Relaxed structures: amorphous Zn75W13In12 oxide

A learned potential made each cell by melting and quenching, and DFT then relaxed it at 0 K.

A cell of the glass, with its volume free (In6O56W5Zn32), relaxed in r2SCAN+rVV10:
99
Lattice="10.6831 0 0 0 10.6831 0 0 0 10.6831" pbc="T T T"
Zn 7.015 8.329 0.02
O 4.676 0.614 0.095
In 1.406 7.272 0.232
O 5.122 8.013 0.321
O 7.477 10.139 0.42
O 8.042 6.8 0.537
Zn 6.495 1.139 0.611
Zn 7.036 5.117 0.598
O 0.052 5.763 0.64
Zn 1.304 1.611 0.651
W 3.776 4.161 0.736
Zn 9.376 9.969 0.663
O 2.973 5.79 1.003
O 10.577 8.469 1.18
O 2.707 8.586 1.231
Zn 4.296 9.672 1.206
O 8.783 4.025 1.323
O 10.635 0.409 1.591
O 5.386 5.244 1.657
Zn 0.224 4.272 1.828
Zn 4.341 7.093 1.986
Zn 1.312 9.691 1.982
O 4.012 3.033 2.139
In 9.411 6.956 2.051
O 7.104 1.888 2.288
O 1.149 2.701 2.31
O 5.269 10.57 2.705
O 2.465 0.011 3.247
Zn 10.424 1.414 3.187
Zn 8.373 3.599 3.181
Zn 2.714 1.977 3.28
O 10.478 5.604 3.356
Zn 5.469 4.555 3.458
O 8.357 7.883 3.531
W 6.381 0.948 3.696
O 4.292 7.885 3.743
O 7.309 4.952 3.973
O 0.899 7.981 3.979
O 2.348 5.194 4.074
O 7.817 0.134 4.334
O 9.494 2.589 4.31
Zn 3.989 9.741 4.273
O 5.954 2.546 4.51
Zn 9.136 9.283 4.497
W 1.024 6.267 4.588
O 10.416 0.021 4.723
Zn 1.346 9.727 4.703
Zn 7.665 6.759 4.895
O 3.1 2.253 5.158
O 4.817 5.021 5.224
O 5.37 0.181 5.347
Zn 3.134 4.114 5.593
In 4.427 7.01 5.65
Zn 6.817 4.056 5.788
O 2.771 9.875 5.95
O 0.139 5.658 6.036
In 9.389 1.397 6.067
O 2.333 6.991 6.108
O 6.256 7.916 6.123
Zn 4.833 1.862 6.249
O 9.171 8.214 6.211
Zn 2.154 1.008 6.308
O 7.856 5.652 6.485
Zn 6.502 9.797 6.595
O 8.367 2.993 6.905
Zn 9.42 4.619 6.979
O 8.305 10.519 7.131
O 0.579 1.631 7.218
O 5.641 3.293 7.269
Zn 2.198 8.57 7.356
O 2.582 4.323 7.489
O 0.479 9.456 7.57
Zn 1.368 5.932 7.76
O 3.44 1.559 7.87
In 6.859 6.65 7.949
W 9.44 8.783 7.901
O 4.8 6.394 8.007
Zn 4.411 4.473 8.163
O 5.715 0.213 8.348
Zn 7.158 3.246 8.478
O 10.598 4.734 8.529
In 1.246 3.145 8.599
O 3.665 9.282 8.575
O 9.957 7.296 8.746
O 7.586 8.469 8.673
Zn 0.501 0.386 8.874
Zn 7.66 0.196 9.042
O 2.166 7.189 9.008
W 3.992 0.295 9.07
O 7.545 5.039 9.301
O 9.553 10.124 9.375
Zn 4.087 7.479 9.458
Zn 9.387 5.703 9.845
O 2.22 0.451 9.931
O 7.523 1.992 9.876
O 0.011 2.106 9.931
O 4.952 4.037 10.064
O 2.413 3.384 10.493
Zn 9.094 2.713 10.681

A cell of the glass, with its volume free (In4O56W6Zn32), relaxed in r2SCAN+rVV10:
98
Lattice="10.5978 0 0 0 10.5978 0 0 0 10.5978" pbc="T T T"
O 10.014 9.926 0.276
O 0.215 2.171 0.39
O 7.005 8.983 0.395
O 7.913 1.561 0.68
O 1.237 7.894 0.692
Zn 6.001 1.177 0.816
Zn 7.407 3.539 0.817
O 8.957 4.565 0.753
Zn 3.94 3.553 1.167
O 2.069 10.361 1.179
In 2.287 6.227 1.444
Zn 3.997 9.328 1.39
O 6.442 6.647 1.464
W 0.594 9.359 1.55
O 5.74 3.047 1.661
O 9.266 7.829 1.92
W 7.535 8.165 2.037
O 5.029 0.152 2.115
Zn 0.655 1.983 2.306
Zn 8.588 0.935 2.387
O 2.447 2.581 2.379
O 3.62 5.004 2.421
Zn 9.661 4.812 2.454
O 3.648 7.79 2.588
O 10.398 0.209 2.768
O 7.56 9.865 2.793
Zn 3.605 1.194 2.949
O 0.838 5.506 2.892
Zn 5.093 6.234 2.892
O 0.993 8.558 3.241
O 10.037 2.975 3.394
O 7.552 2.145 3.636
Zn 5.803 3.272 3.677
Zn 2.225 4.255 3.69
O 7.001 7.526 3.698
O 2.882 10.203 3.823
Zn 6.26 0.471 3.861
O 9.003 5.149 4.285
W 3.048 8.467 4.349
O 4.818 1.752 4.407
O 5.548 5.072 4.416
In 0.021 6.746 4.487
O 2.375 6.763 4.687
In 0.301 10.158 4.838
W 8.958 2.833 4.906
Zn 7.304 5.72 4.935
O 9.639 8.552 5.096
O 4.645 8.482 5.175
Zn 7.75 8.585 5.26
O 9.157 1.077 5.406
O 2.708 3.764 5.438
Zn 3.188 1.92 5.573
O 6.882 10.279 5.602
O 1.361 1.094 5.669
O 7.549 3.555 5.888
Zn 4.163 4.873 5.909
O 1.974 8.963 5.906
O 10.195 3.228 6.2
Zn 5.155 10.258 6.294
O 7.157 7.037 6.377
O 0.254 6.337 6.512
Zn 1.993 7.013 6.792
Zn 5.334 7.303 6.855
Zn 8.014 0.484 7.033
O 3.906 0.825 6.996
O 5.364 4.004 7.241
O 3.773 6.288 7.247
Zn 10.4 4.767 7.337
In 0.694 1.779 7.483
Zn 2.58 9.751 7.685
O 4.804 9.025 7.845
W 6.967 3.716 7.938
O 8.467 4.833 7.984
O 7.272 1.98 8.106
Zn 8.087 6.816 8.071
O 9.671 0.606 8.268
O 7.456 9.608 8.371
O 0.858 3.613 8.539
O 1.982 8.042 8.529
O 1.976 0.649 8.757
Zn 4.03 1.415 8.779
Zn 9.465 9.391 8.91
O 6.328 7.218 9.025
O 9.484 7.573 9.032
Zn 3.559 7.147 9.145
Zn 2.547 4.343 9.389
W 5.96 9.137 9.376
Zn 0.596 7.062 9.511
O 5.401 0.321 9.735
O 6.51 4.156 9.672
Zn 9.354 1.195 10.111
O 3.393 2.686 10.098
Zn 10.457 4.003 10.319
O 3.833 5.61 10.31
O 1.181 5.427 10.399
Zn 5.781 5.909 10.373
O 4.43 8.469 10.366
Zn 1.919 1.404 10.517

A cell of the glass, with its volume free (In6O56W5Zn32), relaxed in r2SCAN+rVV10:
99
Lattice="10.8064 0 0 0 10.8064 0 0 0 10.8064" pbc="T T T"
O 2.264 0.175 0.236
O 9.86 5.943 0.273
O 5.02 9.883 0.337
O 5.161 2.23 0.398
Zn 4.154 3.867 0.449
In 0.835 4.735 0.57
O 8.544 3.099 0.719
Zn 4.052 0.687 0.809
O 7.847 8.629 1.061
Zn 9.286 7.46 1.285
O 2.231 8.011 1.295
In 0.976 9.817 1.269
O 2.496 3.638 1.389
Zn 8.63 10.383 1.379
In 6.882 2.212 1.507
O 4.76 5.17 1.77
In 6.084 9.109 1.915
O 0.638 1.832 2.244
Zn 9.763 3.106 2.204
O 6.99 0.322 2.312
O 4.674 7.612 2.548
O 10.196 10.298 2.492
O 3.492 1.455 2.622
O 0.261 4.434 2.579
W 2.165 2.574 2.917
O 7.206 6.199 2.974
W 2.951 7.85 3.058
O 6.37 3.476 3.246
W 5.768 5.19 3.209
O 9.763 7.466 3.217
O 1.994 9.517 3.213
O 8.9 2.056 3.548
O 2.084 6.391 3.532
Zn 10.799 5.917 3.71
Zn 10.472 0.974 3.982
O 6.727 9.036 3.994
Zn 10.523 9.057 4.003
Zn 7.646 0.052 4.171
Zn 8.012 7.557 4.18
O 2.647 3.688 4.295
O 1.494 1.431 4.658
Zn 7.781 2.847 4.801
O 4.97 5.568 4.798
O 3.518 8.312 4.83
O 9.409 10.467 5.133
O 4.288 0.18 5.241
Zn 5.273 9.374 5.19
In 2.352 10.316 5.239
Zn 1.859 4.85 5.611
O 0.138 5.775 5.613
O 0.801 8.94 5.647
O 7.14 1.17 5.721
O 7.471 4.271 5.939
O 8.429 7.542 6.042
Zn 2.572 2.254 6.291
Zn 5.576 4.167 6.292
Zn 4.396 6.983 6.262
Zn 5.386 1.029 6.568
Zn 1.225 7.297 6.594
Zn 9.842 9.003 6.615
Zn 8.767 0.708 6.77
O 4.421 2.772 6.816
Zn 9.408 6.067 6.837
O 2.769 6.198 6.859
O 5.356 8.526 6.976
O 2.184 0.449 7.21
O 1.661 3.702 7.261
Zn 7.272 8.358 7.343
O 5.692 5.713 7.543
Zn 7.989 3.494 7.646
O 9.432 2.109 7.865
O 10.562 7.597 7.854
O 8.518 9.847 7.877
Zn 10.78 3.571 8.098
O 9.246 4.891 8.345
O 5.537 0.268 8.401
Zn 2.621 4.972 8.44
Zn 4.823 2.612 8.843
O 6.735 2.742 8.841
O 2.802 9.328 9.043
W 2.111 0.282 9.062
O 6.739 7.638 9.119
In 5.029 9.218 9.122
O 0.324 0.312 9.252
Zn 7.11 0.91 9.262
O 3.063 1.793 9.289
W 5.71 6.087 9.315
O 4.277 4.616 9.467
Zn 9.525 9.706 9.504
Zn 10.623 6.951 9.596
O 1.624 5.989 9.848
O 4.39 7.229 9.933
Zn 9.777 1.849 9.958
O 0.137 3.319 10.058
Zn 2.539 7.654 10.236
Zn 8.671 4.606 10.255
O 8.548 0.438 10.427
O 6.789 5.221 10.422
O 10.535 8.678 10.765

A cell of the glass, with its volume free (In4O56W6Zn32), relaxed in r2SCAN+rVV10:
98
Lattice="10.838 0 0 0 10.838 0 0 0 10.838" pbc="T T T"
O 6.031 10.129 0.104
Zn 3.723 2.747 0.367
O 7.629 4.513 0.471
W 4.334 5.957 0.646
O 9.261 6.989 0.578
O 9.068 10.139 0.567
Zn 4.098 10.172 0.614
Zn 0.635 2.387 0.697
O 7.73 1.949 0.778
Zn 5.94 1.199 0.958
O 4.564 4.289 1.192
O 5.752 6.819 1.324
Zn 10.796 10.336 1.396
O 3.997 1.196 1.504
O 0.884 8.61 1.535
Zn 7.38 9.742 1.539
O 10.064 3.212 1.749
Zn 7.696 6.499 1.685
O 1.008 0.931 1.935
W 8.34 3.372 1.932
O 3.082 6.325 1.997
Zn 10.476 7.142 2.083
O 3.991 9.086 2.215
O 0.674 5.591 2.487
Zn 2.382 8.226 2.71
O 7.356 8.184 2.699
O 6.375 0.076 2.81
O 2.429 3.537 2.895
O 8.199 5.004 2.862
Zn 5.441 7.861 3.004
In 2.561 1.477 3.118
O 7.92 2.356 3.375
W 2.058 5.186 3.54
Zn 4.763 10.206 3.654
O 9.752 7.248 3.89
O 1.942 7.26 4.308
Zn 7.301 0.367 4.436
O 3.809 5.479 4.398
Zn 8.24 8.321 4.419
O 3.476 0.404 4.599
Zn 8.786 5.673 4.676
O 6.249 4.5 4.825
O 4.925 8.481 4.779
O 0.78 9.772 4.819
O 1.108 1.813 5.067
O 1.239 4.809 5.087
Zn 0.277 7.776 5.142
Zn 7.62 3.114 5.173
O 3.674 3.156 5.578
Zn 3.402 7.509 5.585
O 7.711 9.717 5.614
Zn 4.62 1.43 5.722
O 6.575 1.61 5.727
O 9.055 4.137 5.725
W 4.82 4.606 5.837
O 7.573 6.936 5.766
W 0.749 0.288 5.955
Zn 1.682 3.34 6.241
Zn 6.213 8.259 6.254
O 9.961 0.356 6.621
O 4.545 6.214 6.718
O 10.213 7.904 6.838
Zn 8.861 9.523 7.259
O 1.808 0.085 7.43
O 5.468 3.809 7.413
Zn 8.503 6.783 7.445
O 2.731 8.125 7.367
O 4.754 0.784 7.583
Zn 6.805 1.21 7.612
O 0.173 3.372 7.644
Zn 9.087 3.736 7.576
Zn 0.925 7.699 7.969
O 5.388 8.598 8.03
In 3.706 9.883 8.015
O 2.592 3.32 8.09
Zn 4.232 2.47 8.431
Zn 4.213 6.951 8.513
O 7.841 10.729 8.531
O 7.913 2.552 8.627
O 8.232 5.253 8.57
O 1.333 5.844 8.683
O 8.234 8.199 8.774
W 1.127 4.117 9.057
Zn 6.694 9.296 9.321
In 6.578 4.056 9.424
Zn 1.085 10.736 9.388
O 0.412 8.86 9.484
O 5.067 5.554 9.741
In 8.767 1.074 9.966
O 10.819 1.25 10.045
O 2.877 10.078 9.957
O 5.288 2.431 10.051
O 10.473 4.145 10.091
Zn 9.456 8.543 10.216
Zn 9.112 5.48 10.266
O 3.299 7.142 10.339
O 2.037 3.448 10.624
Zn 1.876 8.339 10.678

A cell of the glass, with its volume free (In6O55W5Zn31), relaxed in r2SCAN+rVV10:
97
Lattice="10.6961 0 0 0 10.6961 0 0 0 10.6961" pbc="T T T"
O 5.15 1.856 0.064
Zn 3.339 1.343 0.229
Zn 5.648 4.461 0.358
W 8.263 5.904 0.352
Zn 8.688 9.534 0.352
O 7.866 0.659 0.523
O 9.982 5.724 0.533
Zn 6.02 0.238 0.636
Zn 8.768 2.365 0.55
O 10.51 9.823 0.718
Zn 5.944 7.957 0.861
O 2.031 7.529 1.19
O 8.021 7.817 1.156
Zn 3.247 9.18 1.513
O 9.992 3.173 1.739
O 1.822 4.385 1.714
O 5.112 9.679 1.886
Zn 0.642 8.715 1.96
O 5.097 4.103 2.144
O 4.788 6.926 2.106
O 3.153 1.725 2.22
O 7.724 5.469 2.168
Zn 2.129 6.165 2.489
W 0.348 3.964 2.942
W 4.527 2.644 2.994
O 2.048 9.711 2.953
O 5.849 1.457 3.052
Zn 8.188 7.324 3.121
O 10.521 0.7 3.213
O 0.332 5.774 3.416
Zn 1.817 0.969 3.516
O 9.958 8.54 3.61
O 6.526 8.104 3.834
In 5.814 10.134 3.797
O 1.368 2.895 3.92
W 4.938 7.014 3.873
O 7.894 10.602 3.859
In 7.737 4.461 4.04
O 3.169 6.391 4.1
W 9.589 10.272 4.168
O 9.662 3.656 4.33
O 4.027 3.077 4.613
O 5.76 5.624 4.624
Zn 2.427 9.182 4.745
O 8.433 6.275 4.781
O 4.339 8.605 4.833
O 6.725 3.194 5.236
Zn 10.317 6.857 5.202
O 2.324 0.398 5.348
O 5.647 0.168 5.764
Zn 2.351 6.154 5.866
O 1.539 7.999 5.913
O 9.951 10.601 5.888
Zn 10.455 3.768 6.096
Zn 5.184 4.151 6.126
Zn 6.659 1.688 6.316
O 0.601 5.51 6.286
Zn 3.806 0.933 6.458
Zn 7.525 6.588 6.513
Zn 5.222 9.139 6.629
Zn 0.95 0.882 6.655
O 3.708 5.306 6.918
O 9.305 7.541 6.865
O 1.067 2.716 7.123
O 4.234 2.576 7.309
O 6.125 7.701 7.406
O 6.503 5.07 7.477
Zn 2.629 3.822 7.64
O 3.766 9.955 7.641
In 2.104 8.646 7.805
O 9.491 4.171 7.871
Zn 9.94 9.064 7.856
O 0.789 10.31 8.109
O 6.986 2.029 8.191
In 10.319 6.076 8.155
Zn 7.693 3.883 8.4
In 4.941 6.088 8.559
Zn 0.229 3.155 8.934
O 0.591 7.727 8.946
Zn 7.24 8.27 8.885
Zn 5.123 2.505 8.98
O 8.551 9.677 9.01
Zn 8.132 0.835 9.136
O 3.443 7.507 9.104
O 1.38 4.926 9.17
O 8.451 6.696 9.364
Zn 4.194 9.376 9.485
O 9.831 1.74 9.664
O 4.228 4.304 9.714
In 0.746 0.356 10.085
O 1.844 2.195 10.066
Zn 1.827 6.745 10.117
O 5.979 9.265 10.079
O 7.735 4.094 10.522
O 6.154 6.279 10.459
Zn 2.432 4.018 10.602
O 2.781 10.201 10.582
